Relaxed point defects in BiMgO3 (R3)

Each is one defect in a periodic cell, named by the atoms that it adds and removes. Nearby atoms may have rearranged, and its site needn't be the most stable one. Unless it was free, the lattice is the bulk crystal's, which may come from another functional.

Mg in place of one Bi atom (Bi11Mg13O36, charge -3), loosely relaxed in r2SCAN:
60
Lattice="5.542 -6.3994 -4.7386 -2.771 7.9992 -4.7386 5.542 6.3994 4.7386" pbc="T T T"
O 4.439 -1.714 -6.473
O 1.754 3.236 -6.462
O 4.647 4.806 -6.474
O 4.687 1.77 -6.444
Bi 2.78 1.65 -5.552
Bi -0.115 6.433 -5.481
Bi 5.633 6.439 -5.525
Bi 2.793 -1.592 -4.718
Bi 5.65 3.18 -4.687
O 6.383 -4.665 -4.073
O 3.959 -3.435 -4.057
O 3.782 0.382 -4.087
O 1.252 1.278 -4.076
O 6.78 1.31 -4.096
O 0.903 5.202 -4.079
O 6.413 7.864 -4.149
O 6.064 -1.803 -4.045
O 3.298 3.065 -4.039
O 6.525 5.185 -4.014
O 4.036 6.265 -3.971
O -1.684 6.42 -4.045
O 0.622 7.865 -3.978
Mg 5.552 0.005 -3.19
Mg 8.352 4.878 -3.2
Mg 5.655 9.509 -3.187
Mg 2.73 4.786 -3.142
Mg -0.083 9.613 -3.144
Mg 8.338 1.611 -2.728
Mg 5.506 -3.172 -2.559
Mg 2.754 1.567 -2.593
Mg 5.652 6.432 -2.556
Mg -0.022 6.356 -2.532
O 4.548 -1.408 -1.775
O 7.266 -0.066 -1.794
O 4.749 1.491 -1.806
O 7.386 3.361 -1.76
O 5.023 8.198 -1.763
O 1.648 -0.023 -1.732
O 1.861 3.239 -1.744
O 4.462 4.748 -1.748
O 1.848 5.982 -1.715
O 7.585 6.271 -1.732
O 1.442 9.815 -1.709
O 4.69 11.095 -1.702
Bi 2.785 8.015 -1.064
Bi 0.008 3.068 -0.779
Bi 5.519 3.187 -0.785
Bi 5.524 -0.022 -0.043
Bi 2.731 4.901 0.031
Bi 5.494 9.512 0.014
O 3.97 2.916 0.62
O 3.808 6.798 0.619
O 6.522 1.914 0.728
O 6.104 4.627 0.695
O 3.315 9.531 0.652
Mg 5.523 6.376 1.601
Mg 5.473 3.211 2.183
O 4.717 7.845 2.95
O 4.704 4.975 2.98
Mg 5.549 6.397 4.555

Mg in place of one Bi atom (Bi11Mg13O36, charge +2, atomic moments summing to 0.9 μB), loosely relaxed in r2SCAN:
60
Lattice="5.542 -6.3994 -4.7386 -2.771 7.9992 -4.7386 5.542 6.3994 4.7386" pbc="T T T"
Bi 2.802 1.614 -9.409
O 4.405 -1.597 -6.468
O 4.661 1.844 -6.465
O 1.625 3.146 -6.53
O 4.753 4.634 -6.482
Mg 2.745 1.599 -5.612
Bi -0.032 6.379 -5.556
Bi 5.54 6.386 -5.541
Bi 5.424 3.116 -4.961
Bi 0.179 3.147 -4.872
Bi 2.756 7.953 -4.689
O 6.408 4.85 -4.152
O 3.801 -3.144 -4.13
O 6.114 -1.704 -4.057
O 3.635 0.195 -4.085
O 1.226 1.451 -4.079
O 6.619 1.589 -4.055
O 3.559 3.019 -4.063
O 0.975 5.078 -4.06
O 4.019 6.131 -4.055
O -1.56 6.152 -4.061
O 0.548 7.821 -4.064
O 6.424 -4.352 -4.022
O 6.149 7.76 -4.022
Mg 8.3 4.754 -3.258
Mg -0.019 9.594 -3.25
Mg 5.554 9.648 -3.192
Mg 5.464 -0.017 -3.136
Mg 2.834 4.744 -3.149
Mg 2.768 1.57 -2.666
Mg 5.478 -3.203 -2.507
Mg 8.359 1.61 -2.497
Mg 5.556 6.378 -2.5
Mg -0.031 6.464 -2.539
O 7.214 -0.062 -1.755
O 1.904 3.384 -1.757
O 7.551 6.204 -1.776
O 4.651 8.171 -1.754
O 4.662 -1.444 -1.681
O 1.655 -0.038 -1.725
O 4.738 1.441 -1.745
O 7.5 3.392 -1.718
O 4.487 4.752 -1.675
O 1.986 6.325 -1.721
O 1.636 9.552 -1.71
O 4.719 11.054 -1.733
Bi 5.565 3.153 -0.825
Bi 0.007 3.259 -0.808
Bi 2.794 8.031 -0.769
Bi 8.286 4.947 -0.223
Bi 2.781 4.799 0.038
O 6.347 4.713 0.64
O 6.523 1.969 0.663
O 4.064 3.003 0.712
O 3.677 6.787 0.748
O 3.503 9.443 0.667
Mg 5.575 6.478 1.602
Mg 5.565 3.196 2.19
O 4.659 4.963 3.001
O 4.731 7.915 3.078

Mg in place of one Bi atom (Bi11Mg13O36, charge -4, atomic moments summing to 0.9 μB), loosely relaxed in r2SCAN:
60
Lattice="5.542 -6.3994 -4.7386 -2.771 7.9992 -4.7386 5.542 6.3994 4.7386" pbc="T T T"
O 4.448 -1.708 -6.473
O 4.637 4.805 -6.484
O 4.866 1.779 -6.435
O 1.623 3.421 -6.428
Bi 2.777 1.667 -5.693
Bi -0.129 6.433 -5.48
Bi 5.634 6.422 -5.512
Bi 2.78 -1.531 -4.714
Bi 5.623 3.124 -4.683
O 3.959 -3.431 -4.086
O 3.79 0.38 -4.098
O 1.235 1.27 -4.074
O 6.788 1.276 -4.095
O 3.29 3.075 -4.055
O 0.908 5.231 -4.062
O 6.418 7.859 -4.125
O 6.376 -4.676 -4.049
O 6.068 -1.798 -4.044
O 6.514 5.171 -4.034
O 4.033 6.263 -3.963
O -1.691 6.439 -4.018
O 0.633 7.879 -4.011
Mg 5.537 -0.003 -3.192
Mg 8.341 4.853 -3.198
Mg 5.657 9.536 -3.165
Mg 2.743 4.778 -3.146
Mg -0.061 9.613 -3.127
Mg 2.753 1.569 -2.669
Mg 8.333 1.593 -2.719
Mg 5.484 -3.132 -2.556
Mg 0.011 6.367 -2.518
Mg 5.643 6.393 -2.546
O 4.548 -1.389 -1.767
O 7.276 -0.083 -1.79
O 4.748 1.489 -1.811
O 1.841 3.227 -1.758
O 7.376 3.282 -1.778
O 1.648 -0.022 -1.737
O 4.457 4.735 -1.746
O 1.881 5.983 -1.717
O 7.511 6.084 -1.722
O 5.044 8.184 -1.745
O 1.477 9.857 -1.691
O 4.642 11.131 -1.703
Bi 2.806 8.057 -1.047
Bi -0.004 3.064 -0.772
Bi 5.532 3.181 -0.784
Bi 5.531 -0.019 -0.047
Bi 2.735 4.911 0.027
Bi 5.562 9.495 0.029
O 3.975 2.909 0.617
O 3.806 6.788 0.624
O 6.524 1.913 0.748
O 6.08 4.633 0.693
O 3.32 9.509 0.663
Mg 5.523 6.388 1.602
Mg 5.475 3.234 2.183
O 4.703 4.99 2.987
O 4.711 7.829 2.965
Mg 5.541 6.401 4.548

Mg in place of one O atom (Bi12Mg13O35, charge +2), loosely relaxed in r2SCAN:
60
Lattice="5.542 -6.3994 -4.7386 -2.771 7.9992 -4.7386 5.542 6.3994 4.7386" pbc="T T T"
O 4.495 -1.707 -6.621
O 4.665 1.819 -6.582
O 1.834 3.323 -6.455
Bi 5.588 6.28 -5.733
Bi 2.84 1.607 -5.549
Bi -0.013 6.418 -5.539
Mg 2.583 4.771 -5.156
Bi 2.805 -1.6 -4.784
Bi 5.668 3.208 -4.695
Bi 8.257 7.979 -4.726
O 3.887 -3.597 -4.31
O 5.985 7.742 -4.182
O 5.931 -1.682 -4.148
O 1.271 1.384 -4.088
O 3.304 3.205 -4.122
O 3.847 5.906 -4.115
O -1.533 6.203 -4.078
O 0.723 7.764 -4.082
O 6.598 -4.263 -4.001
O 3.817 0.483 -4.046
O 6.755 1.489 -4.03
O 1.018 5.089 -4.021
O 6.572 5.109 -3.991
Mg 0.08 9.451 -3.338
Mg 5.574 0.076 -3.166
Mg 8.346 4.814 -3.176
Mg 5.508 9.542 -3.218
Mg 5.233 -3.187 -2.985
Mg 2.803 4.821 -2.751
Mg 5.547 6.319 -2.658
Mg 2.816 1.615 -2.576
Mg 0.013 6.394 -2.564
Mg 8.317 1.637 -2.516
O 7.186 0.034 -1.816
O 7.573 6.334 -1.793
O 4.653 8.139 -1.825
O 4.728 -1.712 -1.679
O 1.772 0.004 -1.723
O 4.743 1.515 -1.691
O 1.994 3.348 -1.677
O 7.406 3.422 -1.711
O 1.682 9.536 -1.733
O 4.809 11.075 -1.748
O 4.432 4.806 -1.582
O 1.917 6.262 -1.622
Bi 0.055 3.187 -0.92
Bi 2.806 7.976 -0.814
Bi 5.526 3.223 -0.738
Bi 5.75 0.007 -0.001
Bi 5.483 9.546 0.045
Bi 2.723 4.797 0.214
O 6.505 1.992 0.726
O 6.213 4.664 0.692
O 3.743 6.78 0.693
O 3.333 9.454 0.674
O 4.01 3.02 0.814
Mg 5.618 6.4 1.568
Mg 5.622 3.238 2.221
O 4.845 7.882 2.882
O 4.872 5.059 3.05

Mg in place of one O atom (Bi12Mg13O35, charge +4), loosely relaxed in r2SCAN:
60
Lattice="5.542 -6.3994 -4.7386 -2.771 7.9992 -4.7386 5.542 6.3994 4.7386" pbc="T T T"
O 4.51 -1.684 -6.621
O 4.604 1.831 -6.492
O 1.659 3.252 -6.472
O 4.84 4.741 -6.53
Bi -0.008 6.406 -5.553
Bi 2.733 1.676 -5.527
Bi 5.592 6.424 -5.513
Bi 5.595 3.18 -4.789
Bi 2.894 -1.529 -4.737
Bi -2.695 7.971 -4.677
Bi 2.663 7.978 -4.649
Bi -0.041 3.282 -4.527
O 6.721 1.227 -4.246
O 6.433 -4.345 -4.057
O 3.457 3.065 -4.077
O 1.023 5.221 -4.096
O -1.536 6.136 -4.071
O 4.023 6.207 -4.087
O 0.495 7.902 -4.081
O 6.1 8.097 -4.091
O 5.585 -1.859 -3.989
O 3.659 0.353 -4.043
O 1.216 1.452 -4.024
O 6.538 5.296 -3.985
Mg 5.492 0.023 -3.151
Mg 2.819 4.805 -3.208
Mg 8.321 4.781 -3.204
Mg 0.013 9.682 -3.215
Mg 8.257 1.582 -2.979
Mg 5.437 9.469 -2.732
Mg -0.003 6.439 -2.586
Mg 2.799 1.596 -2.549
Mg 5.523 6.35 -2.505
Mg 5.678 -3.152 -2.39
O 1.736 9.516 -1.947
O 7.47 3.148 -1.776
O 1.945 3.358 -1.841
O 2.021 6.247 -1.844
O 4.696 -1.344 -1.652
O 1.638 -0.035 -1.741
O 7.344 0.062 -1.74
O 4.772 1.49 -1.729
O 4.406 4.77 -1.658
O 4.72 8.059 -1.654
O 4.769 11.087 -1.733
O 7.602 6.188 -1.608
O 9.971 1.696 -1.513
Bi 2.762 7.988 -0.976
Bi 0.14 3.281 -0.887
Bi 5.582 3.209 -0.817
Mg 8.173 1.505 -0.574
Bi 2.845 4.867 0.018
O 3.225 9.46 0.52
O 6.275 4.697 0.608
O 3.808 6.743 0.608
O 6.74 2.012 0.651
O 4.08 3.087 0.674
Mg 5.603 6.354 1.503
Mg 5.603 3.253 2.174
O 4.691 5.041 2.997

Mg in place of one O atom (Bi12Mg13O35, charge -2), loosely relaxed in r2SCAN:
60
Lattice="5.542 -6.3994 -4.7386 -2.771 7.9992 -4.7386 5.542 6.3994 4.7386" pbc="T T T"
O 4.501 -1.717 -6.642
O 4.668 1.659 -6.623
O 1.937 3.32 -6.387
Bi 5.577 6.251 -5.736
Bi 0.036 6.37 -5.707
Bi 2.939 1.621 -5.497
Mg 2.661 4.747 -5.09
Bi 8.282 7.956 -4.761
Bi 2.993 7.883 -4.75
O 5.681 7.879 -4.371
O 6.733 1.271 -4.252
O 3.895 -3.603 -4.232
O 5.936 -1.765 -4.205
O 3.506 3.204 -4.156
Bi 6.027 3.349 -4.195
O 1.337 1.419 -4.102
O 1.036 5.006 -4.065
O -1.424 6.312 -4.116
O 6.735 5.483 -3.967
O 3.73 0.3 -3.934
O 3.77 5.957 -3.865
O 1.023 7.821 -3.797
Mg 5.571 0 -3.177
Mg 8.486 5 -3.211
Mg 0.08 9.467 -3.169
Mg 5.42 9.555 -3.206
Mg 5.328 -3.276 -2.963
Mg 8.334 1.638 -2.766
Mg 2.819 4.693 -2.639
Mg 0.111 6.306 -2.642
Mg 5.562 6.442 -2.625
Mg 2.74 1.506 -2.521
O 7.469 -0.148 -2.314
O 4.993 8.18 -1.791
O 5.218 -1.817 -1.668
O 4.703 1.465 -1.746
O 1.982 3.178 -1.735
O 7.248 3.262 -1.733
O 4.582 4.758 -1.672
O 7.647 6.33 -1.736
O 4.653 10.912 -1.685
O 1.494 0.166 -1.618
O 1.848 5.993 -1.526
O 1.161 10.062 -1.532
Bi 2.643 8.044 -1.174
Bi 0.087 3.165 -0.963
Bi 5.405 3.16 -0.654
Bi 8.301 4.753 -0.104
Bi 5.313 9.442 0.019
Bi 2.652 5.16 0.407
O 3.893 7.014 0.474
O 2.994 9.613 0.625
O 1.043 2.004 0.71
O 6.212 4.658 0.74
O 3.905 3.064 0.804
O 6.314 1.93 0.87
Mg 5.61 6.465 1.558
Mg 5.481 3.26 2.295
O 4.711 7.988 2.8
O 4.766 5.085 2.96

Mg in place of one O atom (Bi12Mg13O35, charge -4), loosely relaxed in r2SCAN:
60
Lattice="5.542 -6.3994 -4.7386 -2.771 7.9992 -4.7386 5.542 6.3994 4.7386" pbc="T T T"
O 4.196 4.41 -6.932
O 4.257 -1.335 -6.584
O 1.59 3.587 -6.543
O 5.101 1.738 -6.384
Bi 2.867 1.618 -5.83
Bi 5.729 6.105 -5.779
Bi -0.048 6.476 -5.53
Mg 2.768 4.751 -5.364
Bi 2.804 -1.485 -4.784
Bi 5.699 3.047 -4.571
O 4.211 -3.836 -4.461
O 5.871 -1.722 -4.309
O 3.209 3.211 -4.174
O 3.881 5.959 -4.16
O 6.211 7.754 -4.185
O 3.765 0.446 -4.122
O 6.815 1.255 -4.104
O 1.209 1.394 -4.069
O 1.076 5.201 -4.14
O -1.59 6.318 -4.08
O 0.643 7.916 -4.073
O 6.544 5.124 -3.982
Mg 5.531 -0.006 -3.212
Mg 8.314 4.819 -3.203
Mg 5.662 9.549 -3.243
Mg 5.274 -3.075 -3.053
Mg 0.172 9.585 -2.943
Mg 2.865 4.667 -2.821
Mg 8.274 1.484 -2.697
Mg 2.815 1.632 -2.711
Mg 5.632 6.305 -2.629
Mg 0.073 6.437 -2.575
O 1.853 0.01 -1.885
O 4.988 8.141 -1.859
O 4.676 -1.535 -1.771
O 7.131 -0.053 -1.834
O 4.775 1.512 -1.833
O 7.405 3.225 -1.78
O 4.737 11.211 -1.828
O 4.546 4.746 -1.747
O 1.869 5.915 -1.65
O 7.378 6.016 -1.611
O 2.215 3.187 -1.502
O 1.475 10.11 -1.525
Bi -0.129 3.293 -1.437
Bi 2.795 7.926 -1.037
Bi 5.552 3.194 -0.793
Bi 5.763 -0.024 -0.092
Bi 5.55 9.474 -0.139
Bi 2.556 4.733 0.134
O 3.769 6.687 0.441
O 6.171 4.654 0.646
O 6.599 1.944 0.722
O 4.087 2.94 0.735
O 3.37 9.423 0.721
Mg 5.526 6.386 1.433
Mg 5.629 3.28 2.19
O 4.601 7.594 2.777
O 5.043 5.041 3.055
Bi 5.415 6.594 4.539

Mg in place of one O atom (Bi12Mg13O35, charge +3, atomic moments summing to 0.9 μB), loosely relaxed in r2SCAN:
60
Lattice="5.542 -6.3994 -4.7386 -2.771 7.9992 -4.7386 5.542 6.3994 4.7386" pbc="T T T"
O 4.381 -1.54 -6.573
O 4.612 1.832 -6.472
O 1.653 3.262 -6.482
O 4.843 4.727 -6.516
Bi 2.725 1.687 -5.524
Bi -0.027 6.408 -5.546
Bi 5.598 6.412 -5.513
Bi 5.603 3.172 -4.776
Bi 2.975 -1.521 -4.741
Bi -2.712 8.03 -4.698
Bi 2.66 7.983 -4.66
Bi -0.061 3.274 -4.546
O 6.73 1.225 -4.231
O 3.464 3.083 -4.098
O 0.992 5.206 -4.069
O -1.558 6.164 -4.094
O 4.017 6.21 -4.086
O 0.5 7.894 -4.072
O 6.077 8.085 -4.075
O 6.452 -4.378 -4.021
O 5.631 -1.849 -4.006
O 3.68 0.378 -4.041
O 1.225 1.482 -3.989
O 6.533 5.291 -3.974
Mg 5.514 0.002 -3.154
Mg 2.822 4.808 -3.197
Mg 8.321 4.805 -3.189
Mg 0 9.663 -3.207
Mg 8.289 1.554 -2.974
Mg 5.432 9.484 -2.741
Mg -0.038 6.451 -2.575
Mg 2.833 1.621 -2.539
Mg 5.533 6.373 -2.504
Mg 5.698 -3.165 -2.446
O 1.737 9.506 -1.935
O 7.485 3.14 -1.769
O 2.11 3.402 -1.783
O 2.003 6.246 -1.848
O 4.674 -1.356 -1.652
O 1.646 -0.017 -1.742
O 7.312 0.03 -1.736
O 4.802 1.501 -1.734
O 4.442 4.797 -1.659
O 4.716 8.078 -1.66
O 4.755 11.082 -1.728
O 9.904 1.523 -1.58
O 7.549 6.23 -1.585
Bi 0.148 3.26 -0.977
Bi 2.761 7.966 -0.968
Bi 5.602 3.239 -0.81
Mg 8.161 1.476 -0.586
Bi 2.825 4.816 0.015
O 3.216 9.465 0.529
O 6.278 4.693 0.625
O 3.809 6.744 0.564
O 6.747 2.002 0.65
O 4.084 3.05 0.664
Mg 5.583 6.364 1.513
Mg 5.595 3.249 2.162
O 4.67 4.993 2.964

Bi in place of one Mg atom (Bi13Mg11O36, charge +1), loosely relaxed in r2SCAN:
60
Lattice="5.542 -6.3994 -4.7386 -2.771 7.9992 -4.7386 5.542 6.3994 4.7386" pbc="T T T"
O 4.647 1.781 -6.53
O 1.698 3.137 -6.515
O 4.737 4.658 -6.483
O 4.397 -1.593 -6.409
Bi 2.78 1.606 -5.599
Bi 5.461 -3.153 -5.497
Bi -0.013 6.323 -5.5
Bi 5.533 6.372 -5.533
Bi -0.01 3.173 -4.668
Bi 5.563 3.193 -4.702
Bi 2.794 8.005 -4.707
Bi 8.293 7.969 -4.692
Bi 2.768 -1.561 -4.642
O 0.533 7.904 -4.153
O 3.861 0.48 -4.062
O 6.821 1.397 -4.054
O 3.225 3.09 -4.052
O 3.998 6.144 -4.051
O 3.95 -3.42 -4.016
O 6.107 -1.743 -4.016
O 1.275 1.226 -4.044
O 6.524 5.143 -4.043
O 0.95 5.181 -4.017
O -1.556 6.16 -4.011
O 6.097 7.833 -4.046
Mg 5.653 0 -3.164
Mg 2.745 4.879 -3.153
Mg -0.02 9.604 -3.163
Mg 8.315 4.809 -3.112
Mg 5.537 9.571 -3.127
Mg 5.532 6.38 -2.558
Mg 5.54 -3.18 -2.544
Mg 8.339 1.606 -2.55
Mg -0.01 6.409 -2.535
Bi 2.777 1.602 -2.343
O 4.593 -1.406 -1.763
O 1.523 -0.341 -1.794
O 7.259 -0.096 -1.756
O 5.086 1.489 -1.795
O 1.715 3.642 -1.774
O 4.452 4.683 -1.761
O 1.997 6.354 -1.768
O 7.503 3.42 -1.668
O 7.509 6.287 -1.739
O 4.678 8.164 -1.723
O 1.649 9.56 -1.718
O 4.756 10.985 -1.666
Bi 5.617 3.223 -0.762
Bi 2.795 8.024 -0.795
Bi 2.766 4.812 0.038
O 0.988 1.989 0.605
O 3.959 2.9 0.571
O 6.518 1.97 0.739
O 6.086 4.631 0.723
O 3.766 6.797 0.679
O 3.372 9.492 0.697
Mg 5.475 6.339 1.588
Mg 5.542 3.174 2.217
O 4.606 4.931 2.981
O 4.787 7.919 2.971

Bi in place of one Mg atom (Bi13Mg11O36, charge +3), loosely relaxed in r2SCAN:
60
Lattice="5.542 -6.3994 -4.7386 -2.771 7.9992 -4.7386 5.542 6.3994 4.7386" pbc="T T T"
O 4.359 -1.642 -6.488
O 1.623 3.157 -6.504
O 4.672 4.688 -6.49
O 4.671 1.707 -6.41
Bi 2.746 1.646 -5.551
Bi 5.559 6.382 -5.614
Bi 0.037 6.352 -5.545
Bi 2.926 7.938 -4.753
Bi 8.237 7.902 -4.776
Bi 5.591 3.208 -4.618
O 6.029 7.91 -4.15
O 3.755 -3.176 -4.124
O 6.062 -1.771 -4.1
O 3.655 0.135 -4.121
O 6.743 1.323 -4.108
O 1.267 1.37 -4.066
O 0.967 5.024 -4.063
O 6.585 5.268 -4.122
O 4.007 6.073 -4.118
O 6.089 -4.447 -3.988
O 3.408 2.951 -4.022
O -1.474 6.182 -4.04
O 0.805 7.626 -3.993
Mg 8.342 4.825 -3.294
Bi -0.018 9.611 -3.315
Mg 5.513 -0.046 -3.183
Mg 2.777 4.735 -3.187
Mg 5.499 9.645 -3.2
Mg 8.344 1.575 -2.633
Mg 0.037 6.308 -2.551
Mg 5.491 6.407 -2.638
Mg 5.445 -3.125 -2.533
Mg 2.744 1.572 -2.546
O 7.263 -0.113 -1.888
O 4.573 8.17 -1.897
O 4.737 1.488 -1.801
O 7.468 3.463 -1.779
O 4.488 4.734 -1.783
O 1.998 6.248 -1.759
O 7.549 6.262 -1.754
O 1.69 9.605 -1.759
O 4.686 -1.416 -1.722
O 1.884 3.315 -1.686
O 4.759 11.059 -1.735
O 1.734 -0.022 -1.64
Bi 5.558 3.187 -0.866
Bi 2.771 8.017 -0.855
Bi -0.032 3.199 -0.83
Bi 8.292 4.841 -0.213
Bi 2.734 4.929 0.003
Bi 5.497 9.558 0.001
O 6.522 2.051 0.627
O 6.396 4.758 0.614
O 3.813 6.821 0.606
O 3.259 9.466 0.642
O 4.166 3.235 0.699
Mg 5.589 6.432 1.546
Mg 5.656 3.245 2.165
O 4.683 4.993 2.892
O 4.734 7.904 2.956

Bi in place of one Mg atom (Bi13Mg11O36, charge -1), loosely relaxed in r2SCAN:
60
Lattice="5.542 -6.3994 -4.7386 -2.771 7.9992 -4.7386 5.542 6.3994 4.7386" pbc="T T T"
O 4.964 1.816 -6.522
O 1.504 3.413 -6.468
O 4.705 4.655 -6.511
O 4.399 -1.562 -6.42
Bi 2.764 1.614 -5.891
Bi 5.427 -3.147 -5.503
Bi -0.037 6.317 -5.516
Bi 5.53 6.325 -5.521
Bi 2.723 -1.431 -4.682
Bi 5.494 3.075 -4.742
Bi 0.126 3.165 -4.684
Bi 2.778 8 -4.717
O 0.525 7.938 -4.25
O 6.493 -4.429 -4.108
O 3.929 -3.4 -4.074
O 3.914 0.485 -4.091
O 1.24 1.187 -4.082
O 6.837 1.345 -4.078
O 3.195 3.129 -4.089
O 6.529 5.117 -4.116
O 6.117 -1.749 -4.02
O 0.966 5.243 -4.011
O -1.571 6.213 -3.967
O 4.005 6.151 -4.043
O 6.13 7.829 -4.018
Mg 5.645 -0.019 -3.171
Mg 2.761 4.872 -3.171
Mg 0.007 9.6 -3.176
Mg 8.288 4.768 -3.123
Mg 5.531 9.623 -3.118
Mg 8.335 1.575 -2.577
Mg 5.535 6.314 -2.562
Mg 5.476 -3.144 -2.55
Bi 2.779 1.605 -2.528
Mg 0.049 6.441 -2.54
O 4.591 -1.388 -1.762
O 1.514 -0.357 -1.847
O 5.099 1.456 -1.793
O 1.673 3.656 -1.789
O 4.433 4.648 -1.776
O 2.06 6.366 -1.784
O 7.268 -0.122 -1.748
O 7.513 3.287 -1.71
O 7.357 5.982 -1.715
O 4.725 8.155 -1.717
O 1.739 9.602 -1.745
O 4.64 11.04 -1.661
Bi 5.646 3.21 -0.792
Bi 2.832 8.066 -0.8
Bi 2.781 4.802 0.007
O 3.972 2.894 0.553
O 6.518 1.96 0.729
O 6.049 4.623 0.698
O 3.76 6.771 0.659
O 3.398 9.467 0.704
Mg 5.469 6.346 1.551
Mg 5.53 3.195 2.181
O 4.575 4.942 2.93
O 4.773 7.912 2.948
Bi 5.51 6.384 4.705

Bi in place of one Mg atom (Bi13Mg11O36, charge -3), loosely relaxed in r2SCAN:
60
Lattice="5.542 -6.3994 -4.7386 -2.771 7.9992 -4.7386 5.542 6.3994 4.7386" pbc="T T T"
O 4.91 1.842 -6.558
O 1.504 3.349 -6.454
O 4.699 4.652 -6.5
O 4.485 -1.474 -6.439
Bi 2.734 1.493 -5.866
Bi 5.438 -3.084 -5.499
Bi -0.029 6.292 -5.533
Bi 5.541 6.329 -5.508
Bi 5.433 3.08 -4.783
Bi 0.131 3.149 -4.686
Bi 2.74 8.075 -4.664
O 0.445 7.944 -4.268
O 3.902 0.526 -4.113
O 1.233 1.191 -4.108
O 6.503 5.071 -4.081
O 4.018 6.161 -4.079
O 3.969 -3.482 -4.05
O 6.084 -1.768 -3.983
O 6.833 1.398 -3.992
O 3.208 3.181 -4.043
O 0.95 5.242 -3.997
O -1.599 6.202 -3.988
O 6.178 7.808 -3.98
Mg 5.632 -0.051 -3.162
Mg -0.007 9.626 -3.186
Mg 8.319 4.743 -3.09
Mg 2.741 4.953 -3.112
Mg 5.515 9.591 -3.118
Mg 8.425 1.59 -2.55
Mg 0.027 6.491 -2.575
Mg 5.471 -3.199 -2.549
Bi 2.804 1.593 -2.514
Mg 5.462 6.347 -2.534
O 1.541 -0.357 -1.863
O 4.569 -1.519 -1.773
O 1.931 6.5 -1.829
O 1.737 9.607 -1.778
O 7.315 -0.101 -1.721
O 4.971 1.165 -1.741
O 1.708 3.695 -1.728
O 4.193 4.987 -1.693
O 7.293 5.907 -1.695
O 4.703 8.177 -1.707
O 4.634 11.032 -1.699
O 7.892 3.291 -1.61
Bi 5.684 3.243 -1.057
Bi 2.791 8.067 -0.789
Bi 2.885 4.772 0.056
Bi 8.226 4.812 0.068
O 0.957 1.976 0.634
O 3.956 2.884 0.561
O 6.552 1.951 0.665
O 6.061 4.609 0.678
O 3.792 6.826 0.686
O 3.408 9.49 0.656
Mg 5.511 6.318 1.53
Mg 5.517 3.161 2.033
O 4.575 4.928 2.913
O 4.868 7.933 2.936
Bi 5.544 6.417 4.694

Bi in place of one Mg atom (Bi13Mg11O36, charge -2, atomic moments summing to 0.9 μB), loosely relaxed in r2SCAN:
60
Lattice="5.542 -6.3994 -4.7386 -2.771 7.9992 -4.7386 5.542 6.3994 4.7386" pbc="T T T"
O 4.937 1.825 -6.541
O 1.501 3.382 -6.464
O 4.698 4.647 -6.498
O 4.442 -1.528 -6.436
Bi 2.744 1.555 -5.879
Bi 5.434 -3.12 -5.499
Bi -0.034 6.31 -5.524
Bi 5.538 6.322 -5.513
Bi 5.468 3.072 -4.767
Bi 2.709 -1.504 -4.672
Bi 0.126 3.161 -4.685
Bi 2.76 8.042 -4.701
O 0.487 7.949 -4.264
O 6.494 -4.425 -4.102
O 3.941 -3.445 -4.069
O 3.907 0.506 -4.111
O 1.24 1.191 -4.098
O 3.2 3.156 -4.075
O 6.514 5.088 -4.095
O 4.014 6.159 -4.065
O 6.094 -1.763 -4.001
O 6.84 1.364 -4.04
O 0.958 5.246 -4.006
O -1.586 6.209 -3.974
O 6.154 7.816 -3.997
Mg 5.638 -0.037 -3.173
Mg -0.001 9.615 -3.18
Mg 8.302 4.753 -3.11
Mg 2.752 4.913 -3.148
Mg 5.517 9.606 -3.117
Mg 5.468 -3.171 -2.55
Mg 8.385 1.572 -2.573
Mg 0.042 6.461 -2.554
Bi 2.793 1.6 -2.527
Mg 5.496 6.336 -2.549
O 4.573 -1.449 -1.776
O 1.53 -0.348 -1.849
O 5.044 1.299 -1.771
O 1.692 3.676 -1.758
O 1.999 6.43 -1.809
O 1.733 9.604 -1.758
O 7.296 -0.12 -1.739
O 7.729 3.282 -1.66
O 4.284 4.843 -1.732
O 7.321 5.942 -1.703
O 4.716 8.164 -1.712
O 4.635 11.036 -1.673
Bi 5.667 3.238 -0.916
Bi 2.812 8.065 -0.799
Bi 2.829 4.789 0.037
O 3.957 2.91 0.576
O 6.523 1.946 0.709
O 6.075 4.62 0.713
O 3.785 6.797 0.667
O 3.406 9.477 0.673
Mg 5.495 6.334 1.544
Mg 5.52 3.178 2.108
O 4.577 4.936 2.93
O 4.821 7.923 2.939
Bi 5.525 6.398 4.701

Bi in place of one O atom (Bi13Mg12O35, charge +1), loosely relaxed in r2SCAN:
60
Lattice="5.542 -6.3994 -4.7386 -2.771 7.9992 -4.7386 5.542 6.3994 4.7386" pbc="T T T"
O 4.578 -1.703 -6.76
O 1.472 3.496 -6.553
O 4.94 1.894 -6.541
Bi 2.765 1.469 -5.78
Bi 5.774 6.316 -5.681
Bi -0.068 6.476 -5.581
Bi 3.039 4.74 -5.383
Bi 5.563 -6.311 -4.709
Bi 5.709 2.99 -4.703
Bi 0.033 3.164 -4.702
O 5.816 -1.658 -4.221
O 1.289 5.206 -4.205
O 3.775 0.519 -4.106
O 1.19 1.391 -4.102
O 6.586 5.048 -4.079
O 6.102 7.743 -4.101
O 0.675 7.817 -4.134
O 6.799 1.325 -4.024
O -1.488 6.229 -4.014
O 6.546 -4.188 -3.946
O 3.273 3.259 -3.925
O 3.933 6.058 -3.88
Mg 0.067 9.477 -3.308
Mg 5.469 0.04 -3.153
Mg 8.347 4.749 -3.204
Mg 5.508 9.534 -3.188
Mg 5.01 -3.094 -3.083
Mg 2.761 1.633 -2.68
Mg 2.798 4.836 -2.678
Mg 5.604 6.235 -2.619
Mg 8.284 1.572 -2.481
Mg 0.073 6.503 -2.548
O 4.53 -1.467 -1.902
O 7.145 -0.005 -1.762
O 7.477 5.98 -1.753
O 1.731 0.082 -1.735
O 4.702 1.539 -1.684
O 7.36 3.298 -1.71
O 4.741 8.148 -1.725
O 4.701 11.173 -1.741
O 1.957 3.345 -1.638
O 1.924 6.259 -1.593
O 1.794 9.534 -1.65
O 4.405 4.815 -1.492
Bi -0.002 3.195 -0.982
Bi 2.883 7.931 -0.762
Bi 5.51 3.23 -0.731
Bi 5.71 0.074 -0.011
Bi 8.286 4.816 -0.039
O 9.362 2.729 0.285
Bi 2.631 4.76 0.281
O 6.212 4.648 0.711
O 3.738 6.677 0.738
O 3.368 9.35 0.741
O 6.485 1.969 0.76
O 4.009 3.026 0.865
Mg 5.611 6.411 1.571
Mg 5.612 3.227 2.248
O 4.818 7.823 2.914
O 4.968 5.069 3.08
